Relaxed point defects in OBi2S2 (P4/nmm)

Each is one defect in a periodic cell, named by the atoms that it adds and removes. Nearby atoms may have rearranged, and its site needn't be the most stable one. Unless it was free, the lattice is the bulk crystal's, which may come from another functional.

One interstitial Bi atom (Bi33O16S32, charge +4, atomic moments summing to 0.7 μB), relaxed in r2SCAN+rVV10:
81
Lattice="7.896 7.896 0 -7.896 7.896 0 0 0 13.9119" pbc="T T T"
O -4.935 8.881 0.04
Bi 0.78 0.984 1.009
Bi -2.761 8.881 1.015
Bi -2.93 4.906 1.149
Bi 0.949 4.958 1.148
Bi 0.949 12.802 1.148
Bi -2.929 12.855 1.148
Bi 1.036 8.88 1.184
Bi 4.88 8.88 1.185
S -0.99 2.973 2.548
S -0.998 6.887 2.55
S 2.954 6.889 2.549
S -0.998 10.874 2.549
S 2.955 10.871 2.547
S -0.99 14.788 2.549
S 2.955 3.546 2.981
S -4.941 6.326 2.979
Bi -4.946 8.884 3.31
Bi -0.944 2.941 5.036
Bi -1.032 6.926 5.038
Bi 2.967 6.992 5.048
Bi -1.032 10.837 5.037
Bi 2.967 10.77 5.046
Bi -0.943 14.821 5.037
S -6.73 8.882 5.341
S -3.148 8.882 5.331
S 0.925 8.881 5.408
S 4.993 8.881 5.412
S -2.913 4.821 5.607
S 0.935 5.044 5.605
S 4.983 5.046 5.609
S 0.936 12.718 5.603
Bi 2.968 3.326 5.739
Bi -4.928 6.541 5.735
S -0.945 2.939 8.389
S -1.022 6.927 8.389
S 2.964 6.91 8.392
S -1.021 10.835 8.389
S 2.964 10.851 8.391
S -0.945 14.823 8.389
S 2.966 3.026 8.544
S -4.93 6.84 8.542
Bi 0.996 8.88 8.747
Bi 4.916 8.88 8.747
Bi 0.933 0.984 8.832
Bi -2.918 4.865 8.82
Bi 0.934 5.001 8.821
Bi 4.98 5.002 8.821
Bi -2.914 8.881 8.831
Bi 0.935 12.762 8.821
S 0.969 0.984 11.299
S -2.948 4.934 11.326
S 0.979 4.929 11.325
S -2.941 8.881 11.297
S 0.994 8.88 11.259
S 4.93 8.88 11.261
S -2.947 12.826 11.327
S 0.979 12.831 11.325
Bi -1.052 2.996 12.51
Bi -0.93 6.869 12.512
Bi 6.845 6.869 12.51
Bi -0.929 10.892 12.512
Bi -4.938 6.923 12.644
Bi 2.957 6.898 12.585
Bi -4.938 10.838 12.644
Bi 2.958 10.862 12.584
O 0.955 2.934 13.849
O -0.989 4.933 13.815
O 0.986 6.915 13.84
O 4.928 6.916 13.839
O -0.93 8.88 13.812
O 6.846 8.88 13.809
O 0.987 10.845 13.84
O 4.928 10.845 13.839
O -0.988 12.828 13.815
O 0.955 14.827 13.849
O 2.958 4.903 13.874
O -4.938 4.962 13.874
O -2.936 6.931 13.851
O 2.958 8.88 13.855
O -2.936 10.83 13.851

One interstitial Bi atom (Bi33O16S32, charge +2, atomic moments summing to 0.7 μB), loosely relaxed in r2SCAN+rVV10:
81
Lattice="7.896 7.896 0 -7.896 7.896 0 0 0 13.9119" pbc="T T T"
O -4.939 8.88 0.008
Bi 0.8 0.984 1.019
Bi -2.782 8.88 1.025
Bi -2.94 4.905 1.18
Bi 0.958 4.962 1.179
Bi 4.956 4.961 1.179
Bi 1.033 8.881 1.195
Bi 4.881 8.88 1.194
Bi 0.958 12.8 1.18
S 2.951 7.009 2.521
S 2.952 10.755 2.522
S -0.989 2.964 2.555
S -1 6.902 2.557
S -1.001 10.859 2.557
S -0.99 14.797 2.555
S -4.943 6.265 2.95
S 2.953 3.612 2.957
Bi -4.947 8.889 3.322
Bi 2.969 6.976 5.024
Bi 2.969 10.783 5.024
Bi -0.949 2.937 5.068
Bi -1.038 6.937 5.073
Bi -1.038 10.825 5.072
Bi -0.948 14.825 5.069
S -6.825 8.882 5.326
S -3.063 8.882 5.33
S 1.026 8.879 5.443
S 4.902 8.879 5.447
Bi 2.967 3.36 5.604
S -2.852 4.885 5.617
S 0.874 4.992 5.615
Bi -4.931 6.509 5.596
S 0.878 12.767 5.614
S -2.848 12.875 5.618
S -0.959 2.939 8.416
S -0.996 6.923 8.418
S 2.966 6.899 8.386
S -0.996 10.838 8.417
S 2.966 10.862 8.388
S -0.958 14.823 8.415
S -4.925 6.861 8.548
S 2.972 3.005 8.552
Bi 1.002 8.88 8.749
Bi 4.916 8.88 8.742
Bi 0.97 0.984 8.812
Bi -2.932 4.893 8.798
Bi 0.956 4.972 8.802
Bi 4.965 4.973 8.798
Bi -2.944 8.88 8.81
Bi 0.956 12.789 8.801
S 0.977 0.984 11.296
S -2.948 4.931 11.311
S 0.979 4.931 11.312
S -2.944 8.88 11.296
S 0.993 8.881 11.259
S 4.932 8.88 11.254
S -2.948 12.829 11.312
S 0.979 12.829 11.312
Bi -1.046 3.001 12.533
Bi -0.938 6.864 12.533
Bi 6.85 6.864 12.532
Bi -0.938 10.896 12.534
Bi 2.956 2.956 12.641
Bi -4.94 6.908 12.64
Bi 2.956 6.898 12.592
Bi 2.956 10.863 12.592
O -0.989 4.933 13.829
O 0.987 6.912 13.837
O 4.925 6.912 13.837
O -0.951 8.881 13.797
O 2.958 8.881 13.841
O 6.863 8.88 13.794
O 4.925 10.85 13.837
O 0.987 10.851 13.837
O -0.989 12.828 13.829
O 0.963 2.956 13.853
O -4.938 4.948 13.878
O 2.958 4.917 13.878
O -2.946 6.908 13.856
O -2.947 10.853 13.857
O 0.963 14.805 13.853

O in place of one Bi atom (Bi31O17S32, charge +1), relaxed in r2SCAN+rVV10:
80
Lattice="7.896 7.896 0 -7.896 7.896 0 0 0 13.9119" pbc="T T T"
O -2.961 2.964 0.002
O -4.926 4.93 0.006
O -0.999 4.93 0
O 2.97 4.935 0.006
O -2.96 6.897 -0.001
O 4.937 6.901 0
O -2.959 10.865 0
O -0.999 12.831 0
Bi -6.904 8.881 1.235
Bi 0.981 8.88 1.246
Bi -2.959 4.93 1.303
Bi 0.985 4.917 1.256
Bi -2.975 8.881 1.252
Bi 4.951 8.88 1.262
Bi -2.959 12.831 1.303
Bi 0.986 12.844 1.257
S -0.997 2.967 2.61
S 2.962 2.969 2.614
S -4.934 6.896 2.613
S -0.996 6.9 2.584
S 2.955 6.909 2.583
S 2.955 10.85 2.584
S -0.996 10.86 2.586
S -0.996 14.793 2.61
Bi -0.959 2.943 5.14
Bi 2.942 2.943 5.144
Bi -4.954 6.921 5.143
Bi -0.988 6.904 5.105
Bi 2.969 6.907 5.106
Bi -0.989 10.856 5.107
Bi 2.969 10.853 5.106
Bi -0.959 14.817 5.14
S 0.974 0.984 5.549
S -2.972 4.932 5.493
S 0.976 4.937 5.463
S 4.924 4.933 5.494
S -2.975 8.879 5.463
S 0.979 8.88 5.469
S 4.924 8.88 5.46
S 0.975 12.822 5.463
S -1.014 3.007 8.408
S 3.003 3.025 8.42
S -4.896 6.84 8.416
S -1.005 6.908 8.399
S 2.973 6.916 8.399
S -1.001 10.85 8.398
S 2.969 10.842 8.397
S -1.011 14.752 8.405
Bi -2.955 4.928 8.733
Bi -2.955 12.83 8.733
Bi 0.997 4.842 8.767
Bi -3.044 8.882 8.769
Bi 0.987 8.881 8.774
Bi 5.028 8.882 8.769
Bi 0.997 12.918 8.769
O 1.013 1.018 9.586
S -6.877 8.913 11.093
S -2.944 4.922 11.278
S 0.999 4.897 11.287
S -2.988 8.88 11.289
S 0.998 8.88 11.286
S 4.97 8.881 11.293
S -2.951 12.834 11.277
S 1 12.863 11.289
Bi -1.045 3.001 12.678
Bi 3.01 3.015 12.681
Bi -4.888 6.85 12.682
Bi -0.984 6.911 12.651
Bi 2.951 6.919 12.653
Bi 6.854 6.864 12.679
Bi 2.951 10.843 12.652
Bi -0.983 10.851 12.651
O -0.975 0.984 13.893
O 0.993 2.945 13.878
O -6.903 6.92 13.88
O 0.983 6.903 13.893
O -4.948 8.881 13.88
O -0.995 8.88 13.897
O 2.962 8.88 13.903
O 0.983 10.859 13.895

O in place of one Bi atom (Bi31O17S32, charge -1, atomic moments summing to 1.4 μB), loosely relaxed in r2SCAN+rVV10:
80
Lattice="7.896 7.896 0 -7.896 7.896 0 0 0 13.9119" pbc="T T T"
O -2.967 2.971 0.019
O -4.925 4.929 0.026
O -0.997 4.942 0.027
O 2.971 4.941 0.026
O -2.957 6.899 0.019
O 4.929 6.899 0.019
O -0.995 8.883 0.004
O 2.97 8.883 0.003
O -2.958 10.866 0.019
O -0.997 12.824 0.027
Bi -6.907 8.883 1.245
Bi 0.989 8.883 1.246
Bi -2.96 4.935 1.326
Bi 0.988 4.917 1.271
Bi 4.936 4.935 1.326
Bi -2.979 8.883 1.268
Bi 4.956 8.883 1.268
Bi 0.988 12.849 1.271
S -1 2.969 2.619
S 2.965 2.968 2.621
S -4.931 6.902 2.621
S -0.994 6.91 2.611
S 2.957 6.91 2.612
S 6.897 6.9 2.619
S -0.994 10.856 2.611
S 2.957 10.856 2.612
Bi -0.985 6.903 5.146
Bi 2.967 6.902 5.148
Bi -0.985 10.863 5.146
Bi 2.966 10.864 5.148
Bi -0.959 2.948 5.174
Bi 2.94 2.95 5.176
Bi -4.956 6.92 5.175
Bi -0.959 14.818 5.174
S 4.933 8.883 5.447
S 0.984 0.987 5.463
S -2.966 4.934 5.459
S 0.982 4.942 5.455
S 4.931 4.936 5.459
S -2.967 8.883 5.451
S 0.98 8.883 5.458
S 0.982 12.824 5.455
S -0.99 2.985 8.359
S 2.97 2.979 8.362
S -4.927 6.892 8.362
S -0.991 6.925 8.403
S 2.976 6.927 8.4
S -0.991 10.84 8.403
S 2.976 10.839 8.4
S -0.989 14.783 8.359
Bi -2.968 4.935 8.721
Bi 4.929 4.935 8.721
Bi 0.988 4.807 8.761
Bi -3.104 8.883 8.769
Bi 0.986 8.883 8.772
Bi 5.069 8.883 8.766
Bi 0.988 12.958 8.761
O 0.986 0.991 9.692
S 0.985 0.988 11.194
S -2.954 4.936 11.312
S 0.99 4.893 11.308
S -3 8.883 11.312
S 0.992 8.883 11.315
S 4.991 8.883 11.311
S -2.954 12.83 11.312
S 0.991 12.873 11.308
Bi -0.985 6.914 12.648
Bi 2.955 6.914 12.649
Bi -0.985 10.852 12.648
Bi 2.955 10.852 12.649
Bi -1.06 3.035 12.694
Bi 3.032 3.035 12.694
Bi -4.864 6.834 12.693
Bi 6.836 6.834 12.693
O -0.976 0.987 13.898
O 0.987 2.951 13.89
O -6.909 6.919 13.89
O 0.987 6.902 13.908
O -4.947 8.883 13.897
O 0.987 10.864 13.908

O in place of one Bi atom (Bi31O17S32, charge -3), loosely relaxed in r2SCAN+rVV10:
80
Lattice="7.896 7.896 0 -7.896 7.896 0 0 0 13.9119" pbc="T T T"
O -0.976 0.987 0.049
O 0.986 2.954 0.042
O -0.979 4.955 0.014
O 2.952 4.957 0.014
O -6.91 6.916 0.042
O -2.947 6.919 0.004
O 4.92 6.918 0.004
O -4.949 8.883 0.047
O -2.947 10.847 0.004
O 4.92 10.848 0.004
O -0.979 12.811 0.014
O 2.952 12.809 0.014
Bi -2.96 4.934 1.228
Bi 4.936 4.936 1.228
Bi -2.959 8.883 1.247
Bi 0.988 8.883 1.222
Bi 4.936 8.883 1.25
Bi 0.986 0.987 1.331
Bi 0.987 4.937 1.251
Bi 0.987 12.829 1.25
S -0.999 2.971 2.629
S 2.963 2.971 2.628
S -4.933 6.899 2.628
S -0.987 6.916 2.635
S 2.951 6.917 2.635
S 6.898 6.899 2.629
S -0.987 10.85 2.635
S 2.951 10.849 2.635
Bi -0.967 2.948 5.17
Bi 2.947 2.947 5.167
Bi -4.949 6.923 5.167
Bi -0.989 6.909 5.151
Bi 2.97 6.91 5.152
Bi -0.989 10.857 5.151
Bi 2.97 10.856 5.152
Bi -0.967 14.818 5.17
S -2.962 4.932 5.437
S 4.934 4.938 5.437
S -6.906 8.883 5.425
S 0.987 4.94 5.461
S -2.968 8.883 5.462
S 0.984 8.883 5.469
S 4.94 8.883 5.462
S 0.987 12.825 5.461
S -0.988 2.989 8.302
S 2.969 2.989 8.305
S -4.928 6.881 8.307
S -0.988 14.778 8.303
S -0.996 6.927 8.412
S 2.977 6.927 8.411
S -0.996 10.839 8.412
S 2.977 10.839 8.411
Bi -2.962 4.935 8.721
Bi 4.935 4.935 8.721
Bi 0.984 4.763 8.781
Bi -3.161 8.883 8.783
Bi 0.983 8.883 8.795
Bi 5.129 8.883 8.78
Bi 0.984 13.002 8.781
O 0.982 0.99 9.881
S -2.956 4.933 11.29
S 0.992 4.865 11.315
S -3.039 8.883 11.317
S 0.992 8.883 11.311
S 5.019 8.883 11.315
S -2.956 12.833 11.29
S 0.992 12.901 11.316
S -6.904 8.885 11.421
Bi -0.926 2.898 12.611
Bi 2.895 2.898 12.611
Bi -5.001 6.972 12.611
Bi 6.97 6.972 12.611
Bi -1.015 6.883 12.657
Bi 2.985 6.883 12.658
Bi -1.015 10.883 12.657
Bi 2.985 10.882 12.658
O 0.985 6.909 13.9
O -0.99 8.883 13.909
O 2.964 8.883 13.91
O 0.985 10.857 13.9

O in place of one Bi atom (Bi31O17S32, charge -2, atomic moments summing to 0.7 μB), loosely relaxed in r2SCAN+rVV10:
80
Lattice="7.896 7.896 0 -7.896 7.896 0 0 0 13.9119" pbc="T T T"
O -4.932 4.939 0.013
O -0.99 4.931 0.014
O 2.964 4.931 0.013
O -2.943 6.908 0.014
O 4.914 6.908 0.013
O -4.917 8.883 0.035
O -0.986 8.883 -0.001
O 6.89 8.883 0.036
O -2.943 10.858 0.014
O 4.914 10.858 0.013
O -0.99 12.835 0.014
Bi 0.988 4.91 1.248
Bi 0.988 8.883 1.234
Bi 0.988 12.856 1.248
Bi 0.987 0.987 1.28
Bi -2.96 4.934 1.28
Bi 4.936 4.936 1.28
Bi -2.952 8.883 1.271
Bi 4.929 8.883 1.271
S -1.003 2.969 2.622
S 2.967 2.969 2.623
S -4.929 6.901 2.623
S -0.982 6.903 2.622
S 2.946 6.903 2.622
S 6.893 6.901 2.622
S -0.982 10.863 2.622
S 2.946 10.863 2.622
Bi -0.993 6.902 5.15
Bi -0.993 10.864 5.15
Bi -0.971 2.949 5.171
Bi -4.945 6.92 5.173
Bi 2.974 6.903 5.153
Bi -4.945 10.845 5.173
Bi 2.974 10.863 5.153
Bi -0.971 14.817 5.171
S 0.987 0.987 5.436
S -2.963 4.933 5.448
S 4.933 4.937 5.448
S 0.985 4.94 5.455
S -2.964 8.883 5.454
S 0.982 8.883 5.457
S 4.937 8.883 5.451
S 0.985 12.825 5.455
S -0.987 2.993 8.327
S 2.965 2.986 8.325
S -4.932 6.885 8.327
S -0.986 14.774 8.328
S -0.995 6.93 8.403
S 2.979 6.931 8.398
S -0.995 10.836 8.403
S 2.979 10.835 8.398
Bi -2.97 4.936 8.717
Bi 4.926 4.935 8.717
Bi 0.988 4.794 8.777
Bi -3.141 8.883 8.777
Bi 0.988 8.883 8.785
Bi 5.099 8.883 8.775
Bi 0.988 12.972 8.777
O 0.989 0.99 9.812
S 0.989 0.989 11.343
S -2.954 4.936 11.301
S 0.989 4.87 11.314
S -2.992 8.883 11.316
S 0.99 8.883 11.314
S 4.976 8.883 11.316
S -2.955 12.829 11.301
S 0.989 12.896 11.314
Bi -1.024 2.953 12.658
Bi -4.899 6.917 12.66
Bi -0.992 6.892 12.651
Bi 2.962 6.892 12.65
Bi 6.872 6.917 12.658
Bi -4.899 10.849 12.66
Bi -0.992 10.873 12.651
Bi 2.962 10.873 12.651
O 0.986 2.927 13.901
O -6.91 6.943 13.901
O 0.987 6.896 13.907
O 2.96 8.883 13.91
O 0.987 10.87 13.907

S in place of one Bi atom (Bi31O16S33, charge +1), loosely relaxed in r2SCAN+rVV10:
80
Lattice="7.896 7.896 0 -7.896 7.896 0 0 0 13.9119" pbc="T T T"
O -4.932 4.944 0.002
O -0.998 4.927 0.004
O 2.964 4.922 0.002
O 4.927 6.901 0.001
O -0.996 8.881 0.002
O 2.953 8.881 0.005
O 4.927 10.862 0.001
O -0.998 12.836 0.004
Bi 0.981 4.925 1.249
Bi -6.903 8.881 1.214
Bi 0.981 12.838 1.249
Bi -2.97 4.942 1.29
Bi 4.925 4.925 1.291
Bi -2.98 8.881 1.256
Bi 0.974 8.881 1.261
Bi 4.928 8.881 1.25
S -0.989 2.956 2.593
S 2.962 2.961 2.59
S -4.934 6.903 2.59
S -0.993 6.9 2.583
S 2.955 6.9 2.58
S 6.907 6.909 2.594
S -0.992 10.861 2.583
S 2.955 10.862 2.58
Bi -0.947 2.939 5.093
Bi -4.911 6.915 5.119
Bi -0.972 6.904 5.102
Bi 2.989 6.902 5.095
Bi -4.909 10.847 5.115
Bi -0.973 10.859 5.103
Bi 2.987 10.859 5.095
Bi -0.947 14.821 5.094
S -2.938 4.924 5.47
S 0.999 4.926 5.482
S -6.88 8.882 5.484
S -2.938 8.881 5.475
S 1.002 8.88 5.469
S 4.943 8.882 5.491
S -2.939 12.838 5.468
S 1 12.835 5.48
S -4.784 6.782 8.433
S -0.938 6.917 8.431
S 2.979 6.856 8.425
S -0.936 10.842 8.432
S 2.982 10.91 8.427
S -4.789 10.975 8.434
S -0.727 2.64 8.567
S 7.169 7.225 8.56
Bi 1.005 4.906 8.816
Bi 4.91 4.909 8.783
Bi -2.997 4.966 8.786
Bi -3.05 8.877 8.799
Bi 0.892 8.882 8.79
Bi 4.74 8.877 8.812
Bi 1.003 12.861 8.813
S 0.542 0.984 9.077
S 0.887 0.986 11.019
S -2.974 4.938 11.303
S 0.994 4.945 11.308
S 4.922 4.925 11.305
S -2.957 8.881 11.306
S 0.968 8.881 11.311
S 4.867 8.883 11.309
S 0.995 12.816 11.31
Bi -1.034 3.001 12.689
Bi -4.883 6.857 12.671
Bi -0.981 6.921 12.655
Bi 2.946 6.918 12.661
Bi 6.861 6.865 12.687
Bi -0.981 10.841 12.655
Bi 2.946 10.845 12.662
Bi -4.882 10.905 12.672
O 0.976 2.944 13.864
O -6.92 6.922 13.863
O -2.971 6.9 13.906
O 0.979 6.902 13.909
O -4.948 8.881 13.877
O 6.902 8.881 13.884
O -2.971 10.863 13.908
O 0.979 10.86 13.909

Bi in place of one O atom (Bi33O15S32, charge +3), loosely relaxed in r2SCAN+rVV10:
80
Lattice="7.896 7.896 0 -7.896 7.896 0 0 0 13.9119" pbc="T T T"
O -0.982 8.883 0
Bi -6.459 8.883 0.246
Bi -2.972 4.955 1.139
Bi 0.982 4.971 1.14
Bi -2.972 12.811 1.14
Bi 0.982 12.796 1.14
Bi 4.98 8.883 1.181
Bi -2.767 8.884 1.325
Bi 1.051 8.884 1.255
S 2.963 6.941 2.528
S 2.964 10.826 2.527
S -1.055 6.968 2.551
S -1.056 10.798 2.551
S 2.836 2.879 2.677
S -1.094 3.075 2.684
S -5.059 6.991 2.676
S -1.091 14.695 2.684
Bi 0.626 0.989 3.002
Bi 2.944 6.932 5.037
Bi 2.943 10.835 5.037
Bi -0.987 6.942 5.093
Bi -0.987 10.825 5.093
Bi 2.97 2.973 5.231
Bi -4.926 6.897 5.229
Bi -1.046 3.024 5.284
Bi -1.046 14.742 5.283
S 1.044 8.883 5.446
S -2.876 4.916 5.514
S 1.055 4.938 5.457
S -2.871 8.883 5.502
S 5.001 8.883 5.483
S 1.055 12.829 5.456
S -2.876 12.85 5.515
S -6.635 8.882 6.015
S -0.948 2.972 8.442
S -0.948 6.92 8.378
S 3.012 6.913 8.352
S -0.949 10.846 8.379
S 3.011 10.853 8.352
S -0.948 14.795 8.443
S -4.889 6.884 8.52
S -4.889 10.883 8.519
Bi -2.973 4.942 8.682
Bi 4.924 4.929 8.683
Bi 1.002 4.97 8.694
Bi 1.001 12.797 8.693
Bi 0.961 0.987 8.824
Bi -2.958 8.883 8.816
Bi 0.988 8.883 8.752
Bi 4.923 8.883 8.75
S -2.957 4.921 11.242
S 1.026 5.014 11.224
S 4.939 4.951 11.242
S 1.026 12.753 11.224
S -6.842 8.883 11.339
S -2.986 8.883 11.321
S 0.99 8.883 11.278
S 4.946 8.883 11.267
Bi 3.032 3.312 12.314
Bi -4.862 6.559 12.315
Bi -1.008 2.989 12.563
Bi -1.011 6.953 12.62
Bi 2.951 6.998 12.574
Bi -1.012 10.814 12.62
Bi 2.951 10.768 12.574
Bi -1.008 14.777 12.563
O 0.984 3.158 13.712
O 0.984 14.609 13.713
O -0.829 0.987 13.781
O -2.911 2.936 13.85
O 2.989 5.002 13.811
O -3.039 6.946 13.841
O 0.989 6.931 13.844
O -3.04 10.82 13.841
O 0.989 10.835 13.843
O 2.989 12.764 13.811
O -1.033 4.979 13.856
O 4.985 6.935 13.85
O 2.987 8.883 13.893
O -1.034 12.787 13.856

Bi in place of one O atom (Bi33O15S32, charge +5), loosely relaxed in r2SCAN+rVV10:
80
Lattice="7.896 7.896 0 -7.896 7.896 0 0 0 13.9119" pbc="T T T"
O -0.933 4.879 0.026
O 1.019 6.898 0.028
O 2.914 8.884 0.031
O 1.019 10.868 0.028
O -0.933 12.887 0.026
O 0.944 2.635 0.127
O 4.864 6.912 0.06
O -6.953 7.239 0.131
O 4.864 10.856 0.06
O 6.747 8.884 0.278
Bi 1.085 4.899 1.201
Bi -2.975 4.987 1.21
Bi -2.976 12.78 1.211
Bi 1.085 12.864 1.202
Bi 1.01 8.882 1.345
Bi -2.657 8.887 1.378
Bi 4.739 8.884 1.384
Bi 0.368 0.983 2.024
S -4.952 6.986 2.53
S -4.951 10.78 2.53
S 2.849 6.832 2.6
S -1.053 6.959 2.564
S -1.053 10.807 2.564
S 2.849 10.935 2.6
S -1.152 3.044 2.751
S 6.742 6.826 2.753
Bi 2.92 2.966 5.03
Bi -4.977 6.904 5.032
Bi -1.034 6.944 5.133
Bi 2.877 6.905 5.132
Bi -1.033 10.822 5.133
Bi 2.876 10.863 5.131
Bi -1.077 2.964 5.315
Bi 6.82 6.907 5.318
S 0.955 0.988 5.477
S -2.984 4.947 5.513
S 0.971 4.933 5.487
S 4.912 4.924 5.513
S -2.972 8.884 5.497
S 0.958 8.883 5.49
S 0.97 12.833 5.488
S 4.908 8.883 5.552
S -0.997 2.948 8.449
S -0.994 6.895 8.379
S 2.945 6.91 8.4
S 6.897 6.923 8.448
S -0.994 10.871 8.38
S 2.946 10.856 8.401
S 2.966 2.967 8.532
Bi -2.916 4.917 8.497
S -4.93 6.905 8.532
Bi -2.916 12.853 8.497
Bi -6.802 8.881 8.6
Bi 1.029 4.955 8.771
Bi -2.895 8.881 8.773
Bi 1.029 8.882 8.757
Bi 1.029 12.816 8.773
Bi 4.946 8.882 8.855
S 0.793 0.987 11.215
S -2.783 4.754 11.156
S 5.115 5.118 11.157
S 1.066 4.929 11.31
S -2.922 8.883 11.302
S 1.008 8.883 11.299
S 1.065 12.837 11.311
S 4.938 8.883 11.384
Bi 3.403 3.543 12.093
Bi -4.491 6.328 12.094
Bi 2.943 7.024 12.637
Bi 2.943 10.743 12.637
Bi -0.872 6.892 12.672
Bi -0.871 10.874 12.671
Bi -1.051 2.876 12.825
Bi 6.846 6.995 12.826
Bi -5.734 8.884 13.327
O -4.92 4.944 13.794
O 2.977 4.926 13.793
O -2.93 6.85 13.772
O -2.929 10.914 13.774
O -0.911 8.883 13.91

Bi in place of one O atom (Bi33O15S32, charge +4, atomic moments summing to 0.8 μB), loosely relaxed in r2SCAN+rVV10:
80
Lattice="7.896 7.896 0 -7.896 7.896 0 0 0 13.9119" pbc="T T T"
O -0.976 8.883 0.005
O 2.991 8.883 0
Bi -6.521 8.883 0.123
Bi 0.997 4.981 1.14
Bi 0.997 12.785 1.14
Bi -2.966 4.957 1.151
Bi 4.967 8.883 1.214
Bi -2.967 12.809 1.151
Bi -2.75 8.883 1.347
Bi 1.053 8.883 1.272
S 2.974 6.946 2.536
S 2.974 10.821 2.536
S -1.047 6.97 2.558
S -1.047 10.796 2.558
S 2.897 2.919 2.668
S -5 6.951 2.668
S -1.032 3.003 2.757
S 6.864 6.868 2.757
Bi 0.771 0.988 2.943
Bi 2.932 6.934 5.046
Bi 2.932 10.832 5.046
Bi -0.996 6.947 5.102
Bi -0.997 10.819 5.102
Bi 2.983 3.019 5.217
Bi -4.913 6.852 5.216
Bi -1.085 3.049 5.351
Bi 6.811 6.822 5.351
S 1.022 4.945 5.455
S -2.941 4.957 5.511
S -2.92 8.883 5.498
S 1.017 8.883 5.459
S 4.975 8.883 5.525
S -2.941 12.81 5.511
S 1.022 12.821 5.455
S -6.864 8.883 5.794
S -0.95 6.92 8.373
S 3.006 6.911 8.353
S -0.95 10.847 8.373
S 3.006 10.856 8.353
S -0.955 2.968 8.467
S -4.902 6.907 8.462
S -4.902 10.86 8.462
S -0.955 14.799 8.466
Bi -2.971 4.946 8.66
Bi 4.925 4.925 8.66
Bi 1.006 4.978 8.696
Bi 1.006 12.789 8.696
Bi 0.978 0.987 8.785
Bi -2.943 8.883 8.822
Bi 0.99 8.883 8.762
Bi 4.919 8.883 8.773
S -2.945 4.911 11.23
S 1.036 5.023 11.227
S 4.951 4.96 11.23
S 1.036 12.744 11.227
S -6.829 8.884 11.302
S -2.987 8.883 11.329
S 0.992 8.883 11.286
S 4.952 8.883 11.293
Bi 3.061 3.348 12.303
Bi -4.834 6.523 12.303
Bi -1.028 3.025 12.563
Bi -1.003 6.963 12.623
Bi 2.954 7.014 12.582
Bi -1.003 10.803 12.623
Bi 2.954 10.752 12.582
Bi -1.028 14.741 12.563
O 0.993 3.17 13.698
O 0.993 14.597 13.698
O -0.812 0.987 13.788
O 3.005 5.012 13.819
O -3.039 6.935 13.848
O -3.039 10.831 13.848
O 3.005 12.755 13.819
O -2.898 2.932 13.868
O -1.027 4.977 13.866
O 0.993 6.932 13.852
O 4.998 6.938 13.868
O 0.992 10.835 13.851
O -1.028 12.789 13.865

Bi in place of one S atom (Bi33O16S31, charge -1), relaxed in r2SCAN+rVV10:
80
Lattice="7.896 7.896 0 -7.896 7.896 0 0 0 13.9119" pbc="T T T"
Bi 0.99 0.989 1.231
Bi -2.959 4.934 1.23
Bi 0.988 4.937 1.232
Bi 4.937 4.936 1.23
Bi -2.958 8.883 1.235
Bi 0.989 8.883 1.23
Bi 4.935 8.883 1.233
Bi 0.988 12.83 1.232
S -0.984 2.955 2.507
S 2.948 2.952 2.511
S -4.947 6.916 2.51
S 6.911 6.913 2.507
S -1.005 6.898 2.603
S 2.976 6.899 2.603
S -1.005 10.866 2.603
S 2.976 10.866 2.602
Bi -1.009 3.024 5.019
Bi 2.996 3.016 5.019
Bi -4.9 6.852 5.022
Bi -1.01 14.74 5.018
Bi -0.997 6.908 5.122
Bi 2.989 6.907 5.122
Bi -0.997 10.856 5.122
Bi 2.989 10.858 5.122
S 0.982 4.974 5.47
S -2.976 8.885 5.468
S 0.981 8.884 5.475
S 4.938 8.884 5.468
S 0.982 12.791 5.47
S -2.97 4.937 5.563
S 4.925 4.933 5.563
Bi 0.974 0.987 5.848
S -0.986 6.917 8.442
S 2.974 6.916 8.441
S -0.985 10.851 8.441
S 2.974 10.851 8.441
S -0.982 2.976 8.523
S 2.957 2.962 8.519
S -4.939 6.909 8.521
S -0.981 14.791 8.523
Bi -2.963 4.937 8.795
Bi 0.986 4.933 8.779
Bi 4.933 4.933 8.796
Bi -2.976 8.884 8.775
Bi 0.987 8.884 8.785
Bi 4.947 8.884 8.775
Bi 0.986 12.833 8.779
Bi 0.982 0.988 8.959
S -2.954 4.936 11.312
S 0.994 4.943 11.293
S -2.953 8.883 11.29
S 0.995 8.883 11.296
S 4.941 8.883 11.289
S -2.954 12.83 11.313
S 0.994 12.824 11.292
S -6.902 8.883 11.491
Bi -0.985 2.958 12.643
Bi 2.96 2.958 12.644
Bi -4.937 6.911 12.644
Bi -0.99 6.907 12.641
Bi 2.964 6.905 12.64
Bi 6.911 6.911 12.643
Bi -0.99 10.858 12.641
Bi 2.964 10.86 12.64
O 0.988 2.983 13.893
O -0.983 4.945 13.895
O 2.961 4.944 13.893
O -2.953 6.912 13.886
O 0.989 6.915 13.892
O 4.929 6.909 13.886
O -4.916 8.883 13.903
O -0.979 8.883 13.901
O 2.958 8.883 13.9
O 6.889 8.882 13.898
O -2.953 10.853 13.886
O 0.988 10.85 13.891
O 4.929 10.857 13.886
O -0.984 12.82 13.895
O 2.961 12.821 13.893
O 0.987 14.781 13.892
